Relaxed structures from a DFT study of randomly placed W vacancies in W2N (I41/amd); 3.1 per 100 lattice sites, or 5% of the W sites

They can include metastable forms, forms that only their symmetry keeps from distorting, and reference structures, such as a clean host or a free molecule. Many lattices were held, and may come from another functional. Learned potentials proposed many of the starting structures, and made any amorphous part.

A periodic cell (64 N and 122 W atoms), relaxed in PBEsol with the lattice free:
186
Lattice="-6.3284 -10.5836 -3.9627 10.5315 -6.3461 -3.9476 2.1161 -6.3494 11.8753" pbc="T T T"
W 2.094 -14.742 -6.093
W 4.249 -16.929 -5.856
N 4.203 -14.804 -5.92
W 4.208 -12.691 -5.83
W 6.337 -12.693 -4.067
N 2.093 -10.552 -4.057
W 6.275 -8.461 -4.062
N 2.098 -14.841 -3.987
W -2.086 -12.655 -3.99
W 2.091 -12.677 -4.021
N 6.28 -10.577 -3.963
N 6.31 -14.824 -3.917
W -4.153 -10.569 -3.853
N -2.078 -10.578 -3.877
W -0.009 -14.792 -3.798
W 4.206 -14.847 -3.81
W -0.009 -10.627 -3.791
W 4.16 -10.615 -3.766
W 8.428 -10.618 -3.812
N 2.1 -16.917 -2.055
N 6.369 -16.929 -2.06
W 8.435 -12.761 -2.094
W -4.183 -12.745 -2.124
W -0.017 -12.73 -2.117
W 4.198 -12.701 -2.11
W 8.409 -8.476 -2.09
W -4.18 -8.421 -2.089
W 4.2 -4.185 -2.097
W 4.23 -16.922 -2.032
N 6.315 -12.706 -1.957
W 2.126 -10.486 -2.028
W 4.118 -8.462 -2.003
N 6.29 -8.459 -1.954
W 0.045 -8.437 -2.006
W 2.086 -14.789 -1.88
N -2.097 -12.679 -1.923
N 2.079 -12.629 -1.92
W 6.316 -10.564 -1.861
N -2.091 -8.479 -1.944
N 2.083 -8.468 -1.937
W -2.09 -6.361 -1.857
W 2.081 -6.426 -1.939
W 6.33 -6.354 -1.871
N 2.093 -4.221 -1.939
N 6.312 -4.216 -1.941
W 6.347 -14.812 -1.809
W -4.313 -10.563 -0.209
W 8.472 -6.352 -0.187
W -0.033 -14.815 -0.084
W 4.197 -14.828 -0.058
W 8.435 -10.586 -0.136
W 4.252 -10.545 -0.133
W -0.059 -6.352 -0.082
W 4.243 -6.37 -0.128
W -0.033 -2.095 -0.067
W 4.193 -19.008 -0.049
W 6.279 -16.938 0.045
N 4.177 -12.651 -0.024
N 8.433 -12.71 0.009
N -4.179 -12.631 -0.015
N -0.006 -12.647 -0.05
N 4.174 -8.454 0.033
N 8.445 -8.467 0.02
N -0.019 -8.442 -0.016
N 0.008 -4.198 -0.028
N 4.215 -4.243 -0.007
W 2.172 -16.921 0.053
N 4.222 -16.918 0.116
W 6.312 -12.639 0.142
W 6.288 -8.476 0.144
W -2.089 -8.401 0.13
W 2.117 -4.307 0.149
W -2.082 -12.744 0.159
W 2.073 -12.728 0.157
W 10.546 -8.417 0.173
W 2.128 -19.102 1.843
W 6.291 -19.119 1.826
W -2.112 -14.771 1.843
W 2.133 -14.765 1.811
W 6.292 -14.752 1.77
N 0.02 -10.585 1.821
W 10.537 -10.552 1.845
W 6.307 -10.551 1.872
W 6.328 -6.372 1.874
W 2.107 -6.259 1.875
N 4.211 -19.032 2.008
N 0.02 -14.836 2.021
N 4.214 -14.827 2.009
N 8.416 -14.833 1.978
W 0.028 -12.703 2.016
W 2.044 -10.702 1.971
W -2.045 -10.559 1.951
N 8.408 -10.582 1.967
N 4.139 -10.537 1.965
W -0.038 -8.512 1.986
N 0.023 -6.39 2.014
N 4.185 -6.391 1.975
N 0.012 -2.121 2.03
W 0.012 -16.944 2.088
W -4.205 -12.7 2.094
W 4.184 -12.706 2.076
W 8.401 -12.726 2.115
W 4.295 -8.467 2.119
W 8.395 -8.465 2.133
W 0.057 -4.221 2.078
W 4.199 -4.216 2.088
N 6.29 -14.844 3.842
W -2.071 -12.686 3.806
W 10.541 -12.689 3.833
W -2.025 -8.481 3.811
W 6.279 -8.463 3.829
W 2.143 -4.232 3.836
W 6.311 -21.164 3.855
N 2.114 -19.052 3.943
N 6.324 -19.026 3.929
W 1.986 -16.953 3.88
W 6.434 -16.927 3.922
N 2.118 -14.873 3.89
W 2.117 -12.716 3.851
W 6.284 -12.714 3.872
N 10.546 -10.574 3.937
N -2.091 -14.806 3.958
W 0.015 -10.637 3.976
N 2.1 -10.611 4.019
N 6.305 -10.592 3.974
N 6.329 -6.37 3.958
N 2.108 -6.335 3.957
W 4.218 -19.011 4.085
W -4.206 -14.852 4.086
W 0.012 -14.84 4.127
W 4.204 -14.802 4.12
W 8.427 -14.823 4.089
W 4.188 -10.684 4.067
N -2.116 -10.582 4.057
W 8.429 -10.603 4.069
W 0.024 -6.3 4.11
W 4.197 -6.294 4.076
W 4.211 -16.962 5.751
W 8.426 -16.919 5.809
W 0 -12.746 5.826
W 4.205 -12.748 5.792
W 8.432 -12.715 5.81
N 2.109 -8.485 5.77
N -2.117 -16.932 5.897
W -0.002 -16.935 5.858
N -2.125 -12.684 5.912
N 10.531 -12.722 5.937
W 0.083 -8.463 5.851
W 4.142 -8.481 5.875
N 6.316 -8.473 5.932
N 2.112 -4.242 5.949
N 2.128 -16.911 5.984
N 6.306 -16.904 6.031
W 2.014 -14.821 6.015
W 6.416 -14.809 5.961
N 2.108 -12.705 5.968
N 6.306 -12.709 5.99
W 10.557 -10.573 6.039
W 2.108 -6.381 6.008
W 2.116 -19.037 6.053
W -2.1 -14.806 6.082
W 10.511 -14.816 6.139
W -2.081 -10.572 6.131
W 2.104 -10.572 6.051
W 6.332 -10.576 6.072
W 0.014 -10.597 7.796
W 4.199 -10.608 7.846
W 8.399 -10.585 7.822
W 4.24 -6.342 7.751
N -4.21 -16.91 7.864
W 0.021 -14.857 7.865
N 0.029 -12.712 7.923
N 4.217 -12.73 7.867
N 8.392 -12.703 7.906
W 2.121 -8.471 7.921
W -2.087 -12.681 8.02
W 10.528 -12.674 8.037
N -0.005 -8.468 7.968
W 6.313 -8.453 8.03
N 4.224 -8.438 7.988
W 2.14 -12.674 8.073
W 6.286 -12.636 8.093
W 2.116 -6.339 9.743
W 2.118 -10.591 9.757
N 0.005 -10.565 9.908
W 4.249 -8.461 10.093

A periodic cell (64 N and 122 W atoms), relaxed in PBEsol with the lattice free:
186
Lattice="-8.4442 -4.2196 7.9213 -8.4521 4.2204 -7.9296 -0.0031 -12.644 -7.916" pbc="T T T"
N -8.467 -6.312 -13.84
W -8.46 -8.412 -13.712
W -10.562 -8.432 -12.005
W -6.332 -8.446 -12.043
W -12.674 -10.55 -11.786
W -8.452 -10.543 -11.779
W -4.235 -10.519 -11.734
W -8.458 -6.276 -11.705
W -8.455 -2.122 -11.72
W -12.669 -8.408 -10.02
W -8.456 -8.414 -10.047
W -4.238 -8.425 -10.027
N -10.559 -8.378 -9.894
N -6.362 -8.418 -9.932
W -10.672 -6.248 -9.927
W -8.462 -4.177 -9.939
N -6.305 -4.19 -9.886
W -8.457 -0.014 -9.915
W -10.56 -10.521 -9.764
W -6.351 -10.533 -9.767
W -6.258 -6.296 -9.814
N -10.542 -4.215 -9.737
W -4.259 -10.54 -8.052
W -12.755 -6.274 -8.099
W -8.499 2.042 -8.072
W -12.646 -10.525 -8.028
W -8.483 -10.51 -7.998
N -8.454 -8.385 -7.978
W -4.251 -6.291 -7.987
W -8.391 -2.032 -8.042
W -10.567 -12.642 -7.871
N -12.638 -8.377 -7.914
N -4.229 -8.418 -7.925
N -12.659 -4.194 -7.883
N -8.407 -4.137 -7.936
N -8.437 0.026 -7.918
N -8.462 4.189 -7.888
N -4.219 -12.671 -7.821
W -10.538 -8.488 -7.794
W -14.778 -8.39 -7.822
W -6.366 -8.439 -7.824
W -2.113 -8.406 -7.824
W -6.351 -4.128 -7.801
W -2.122 -10.554 -6.166
W -14.794 -10.545 -6.133
W -10.563 -10.519 -6.096
W -6.341 -10.511 -6.094
W -14.781 -6.315 -6.095
N -8.482 -6.298 -6.073
W -6.402 -6.298 -6.104
W -2.114 -6.26 -6.129
W -10.56 -2.155 -6.064
W -10.565 2.194 -6.051
N -12.642 -6.313 -6.003
N -12.672 -2.115 -5.961
N -8.454 -2.099 -5.962
W -6.305 -2.139 -6.001
N -8.45 2.114 -5.971
W -6.34 2.174 -6.047
N -12.685 -10.547 -5.912
N -8.454 -10.54 -5.898
N -4.221 -10.537 -5.933
W -8.441 -8.394 -5.914
W -10.541 -6.429 -5.898
N -4.217 -6.292 -5.881
W -8.464 -4.233 -5.931
W -4.231 -4.16 -5.878
W -8.452 -0.005 -5.882
W -12.697 -12.654 -5.838
W -8.436 -12.651 -5.814
W -12.663 -8.433 -5.806
W -4.237 -8.401 -5.827
W -12.678 -4.213 -5.798
W -4.196 -12.638 -5.75
N -4.222 -2.114 -5.739
W -6.437 -4.182 -4.193
W -10.52 -0.037 -4.216
W -6.445 -0.033 -4.189
W -10.568 -12.65 -4.074
W -6.333 -12.637 -4.084
N -2.103 -10.532 -4.09
W -14.809 -8.422 -4.057
W -6.315 -8.402 -4.14
W -10.56 -4.223 -4.097
N -14.797 -10.557 -4.02
N -10.567 -10.53 -3.992
N -6.34 -10.508 -3.989
W -10.548 -8.39 -4.037
W -2.099 -8.418 -3.954
N -14.778 -6.325 -4.003
N -6.33 -6.281 -3.992
N -2.117 -6.309 -4.039
W -14.754 -4.217 -4.004
W -2.05 -4.194 -3.997
N -2.127 -2.109 -3.952
W -12.581 -6.298 -3.894
W -8.515 -6.289 -3.939
N -10.581 -2.11 -3.942
W -8.451 -2.094 -3.873
N -6.338 -2.107 -3.926
N -10.559 2.078 -3.941
N -6.33 2.064 -3.942
W -8.461 -14.777 -3.816
W -12.688 -10.546 -3.806
W -8.466 -10.542 -3.812
W -4.217 -10.511 -3.814
N -10.545 -6.308 -3.756
W -4.228 -6.33 -3.785
W -12.666 -2.125 -3.839
W -8.45 -12.644 -2.082
W -12.639 -8.482 -2.149
W -8.477 -8.484 -2.097
W -12.641 -4.191 -2.06
W -8.464 -4.152 -2.094
N -6.312 -4.206 -2.098
W -12.661 -0.013 -2.093
N -10.555 0.026 -2.077
W -8.454 -0.004 -2.089
N -6.32 -0.013 -2.074
N -10.574 -12.684 -1.988
N -6.335 -12.656 -1.989
N -10.564 -8.411 -1.957
N -6.352 -8.412 -2.046
W -4.201 -8.4 -2.022
W -4.19 -4.296 -1.97
N -10.543 -4.205 -1.991
N -2.138 -0.057 -2.038
N -14.784 -0.031 -2.025
W -4.233 0.112 -2.003
W -10.582 -14.777 -1.888
W -6.342 -14.769 -1.855
W -10.558 -10.531 -1.875
W -6.371 -10.527 -1.879
W -2.118 -6.357 -1.909
W -14.785 -6.259 -1.897
W -6.358 -6.314 -1.878
N -2.102 -4.268 -1.876
N -14.755 -4.234 -1.859
W -14.751 -2.203 -1.914
W -2.13 -2.207 -1.88
W -10.546 -2.114 -1.84
W -6.382 -2.118 -1.85
W -4.271 -2.142 -0.17
W -8.443 -14.762 -0.108
W -8.444 -10.526 -0.111
N -12.662 -8.395 -0.067
W -8.35 -6.323 -0.072
W -4.299 -6.317 -0.145
W -12.616 -2.144 -0.088
W -8.422 -2.118 -0.118
N -8.435 -12.64 0.022
N -8.483 -8.411 0.007
W -12.725 -6.292 0.044
N -12.688 -4.227 -0.012
N -8.461 -4.237 0.009
W -6.316 -4.242 0.023
N -12.693 -0.005 -0.005
N -8.445 -0.022 0.006
W -6.315 -0.042 0.041
W -10.573 -8.391 0.13
W -6.325 -8.414 0.059
W -10.565 -4.214 0.111
N -4.191 -4.222 0.076
W -14.81 -0.043 0.068
W -2.109 -0.047 0.062
W -6.341 -6.337 1.808
W -10.569 -2.163 1.823
W -10.585 -6.332 1.889
W -6.322 -2.125 1.851
N -8.444 -10.535 2.008
N -8.445 -6.331 2.048
N -12.681 -2.151 2.006
N -8.45 -2.122 1.992
N -4.209 -2.114 1.95
W -8.414 -12.644 2.128
W -8.43 -8.426 2.115
W -12.662 -4.296 2.06
W -8.449 -4.232 2.114
W -4.229 -4.228 2.125
W -10.529 -4.265 3.803
W -6.292 -4.231 3.824
N -6.337 -6.316 3.912
N -10.573 -2.136 3.921
N -6.347 -2.107 3.957
W -8.452 -6.367 4.147
W -8.448 -4.22 5.87

A periodic cell (64 N and 122 W atoms), relaxed in PBEsol with the lattice free:
186
Lattice="-6.3301 -10.564 -3.9484 12.6622 -4.224 -0.007 -2.1173 -6.3362 11.8506" pbc="T T T"
W 0.022 -8.381 -2.153
W 0.027 -12.731 -2.102
W -4.206 -8.485 -2.081
W 4.188 -8.389 -2.094
N 6.328 -12.686 -1.998
N -2.101 -12.649 -1.963
N -2.086 -8.463 -2.015
N 2.099 -8.446 -1.978
W 6.385 -14.789 -1.884
N 2.102 -12.67 -1.946
W 4.182 -12.727 -1.949
W 6.274 -10.571 -1.863
W -2.164 -10.559 -1.753
W -2.097 -6.35 -1.797
W 0.009 -14.767 -0.121
N -4.23 -12.678 -0.084
W -4.248 -10.578 -0.055
W 4.252 -10.571 -0.051
W 8.384 -10.586 -0.141
N -0.002 -8.487 -0.07
W 0.017 -6.354 -0.082
W 4.193 -6.325 -0.104
W 8.468 -6.317 -0.123
W -0.03 -2.093 -0.091
W 4.244 -2.077 -0.123
N 0.038 -12.664 -0.012
W -0.103 -10.572 0.033
N 4.201 -8.45 -0.005
N -4.272 -8.448 0.008
N 8.42 -8.434 0.003
N 0.003 -4.228 0.002
W 2.127 -4.238 0.047
N 8.451 -4.199 -0.045
W -2.107 -12.654 0.15
W 2.257 -12.627 0.121
W 6.181 -12.645 0.09
W -2.136 -8.48 0.11
W 6.322 -8.477 0.094
W 2.113 -8.434 0.111
W -2.119 -4.173 0.066
N 4.24 -4.206 0.058
W 6.342 -4.204 0.149
W 10.542 -4.242 0.146
W -6.351 -12.749 0.157
N 4.217 -12.683 0.193
N 4.25 -14.799 1.794
W 6.29 -10.506 1.805
W 2.1 -6.392 1.799
W 10.556 -6.365 1.828
W -2.129 -6.318 1.809
W 6.325 -6.321 1.826
W 2.119 -2.08 1.785
W -2.129 -14.769 1.928
W 2.265 -14.795 1.868
W -2.118 -10.577 1.938
W 2.115 -10.52 1.892
W 4.205 -16.902 2.016
N 0.05 -14.759 1.951
W 6.225 -14.829 1.951
N 8.417 -10.605 1.952
N 4.218 -10.534 2.002
W 0.041 -8.531 2.031
N -0.01 -6.361 2.012
N 8.45 -6.359 1.977
N 4.202 -6.283 2.009
N 0.011 -2.118 2.013
N -4.215 -14.751 2.124
W -4.229 -12.669 2.05
W 0.042 -12.602 2.094
N -4.245 -10.604 2.078
W -4.251 -8.565 2.107
W 8.443 -8.477 2.093
W 4.219 -8.436 2.087
W -0.036 -4.233 2.093
W 8.358 -4.225 2.06
N 0.005 -10.565 2.152
W 4.287 -4.203 2.17
W 2.122 -16.907 3.798
W -6.417 -12.685 3.831
W 2.108 -12.654 3.805
W 6.351 -12.709 3.82
W -2.046 -12.634 3.818
W -2.143 -8.556 3.813
W 2.175 -8.47 3.843
W 10.568 -8.474 3.816
W 6.34 -8.444 3.832
W 4.207 -14.796 3.934
N -2.091 -10.588 3.947
N 6.35 -10.581 3.9
N -2.095 -6.406 3.905
N 10.566 -6.358 3.904
N 2.109 -6.344 3.891
N 6.344 -6.32 3.912
W 2.087 -4.206 3.943
N -6.331 -14.791 3.97
N -2.131 -14.773 3.978
W -0.006 -14.758 4.031
N 2.1 -14.793 3.972
N 6.335 -14.812 3.979
N 2.126 -10.57 3.959
W 8.454 -10.612 4.045
W 4.225 -10.54 4.067
W 8.482 -6.389 4.065
W -0.009 -6.338 4.101
W 4.224 -6.339 4.114
W 4.218 -12.666 5.72
W 8.415 -12.643 5.742
N -2.136 -16.884 5.822
W 4.216 -16.881 5.775
W 0.019 -12.752 5.762
W -4.217 -12.691 5.817
W 4.218 -8.52 5.806
W 8.447 -8.472 5.795
W 0.011 -8.371 5.844
W -4.219 -16.998 5.886
W -0.02 -16.875 5.894
N 2.12 -16.881 5.912
N -6.315 -12.671 5.93
N -2.1 -12.683 5.909
N 2.118 -12.674 5.926
N 6.318 -12.695 5.939
N -2.127 -8.473 5.916
N 6.327 -8.452 5.926
N 10.556 -8.481 5.902
N 2.101 -8.435 5.924
W 0.025 -4.257 5.866
W 2.111 -18.995 6.049
W -6.358 -14.774 6.042
W -2.075 -14.776 6.045
W 6.303 -14.792 6.029
W -2.092 -10.563 5.982
W 2.135 -10.56 6.026
W 6.317 -10.567 6.01
W -2.108 -6.355 6.009
W 6.374 -6.308 6.004
W 2.097 -6.246 5.989
W 2.089 -14.786 6.077
W -4.183 -10.6 7.638
W -4.228 -14.759 7.696
W -0.046 -10.559 7.672
W 8.434 -10.599 7.723
W -0.044 -6.332 7.747
W 4.285 -6.296 7.691
W 0.012 -18.977 7.847
W 4.247 -18.997 7.754
W -0.004 -14.795 7.8
W 4.248 -14.79 7.76
N 4.211 -12.675 7.842
W 4.186 -10.572 7.776
W -2.064 -16.875 7.937
N 4.192 -16.896 7.881
N -0.01 -12.654 7.879
N 8.432 -12.715 7.867
N 8.4 -8.464 7.893
N 4.194 -8.416 7.905
W -6.343 -16.863 8.029
N -4.199 -16.864 8.003
N -0.02 -16.884 8.04
W 2.02 -16.939 8.031
W 6.323 -16.908 8.029
N -4.234 -12.67 7.953
W 2.095 -12.652 8.029
W 6.321 -12.675 8.034
W -2.121 -12.644 8.001
W -2.112 -8.454 8.012
N -0.008 -8.455 7.952
W 2.097 -8.431 8.023
W 6.309 -8.415 8.023
W 10.547 -8.431 7.988
W 6.339 -10.541 9.715
W -2.123 -6.311 9.711
W 6.335 -14.777 9.759
N -4.23 -10.572 9.781
W -2.122 -10.567 9.758
N -0.016 -10.524 9.786
W 2.083 -10.528 9.786
N 8.443 -10.545 9.847
N 4.195 -14.801 9.853
N 4.224 -10.548 9.89
N -0.004 -6.316 9.857
W -0.024 -12.67 9.987
W 4.192 -12.672 9.953
W 8.431 -12.659 9.981
W 0.015 -8.43 10.038
W 4.218 -8.45 10.006
N 10.536 -10.54 11.8
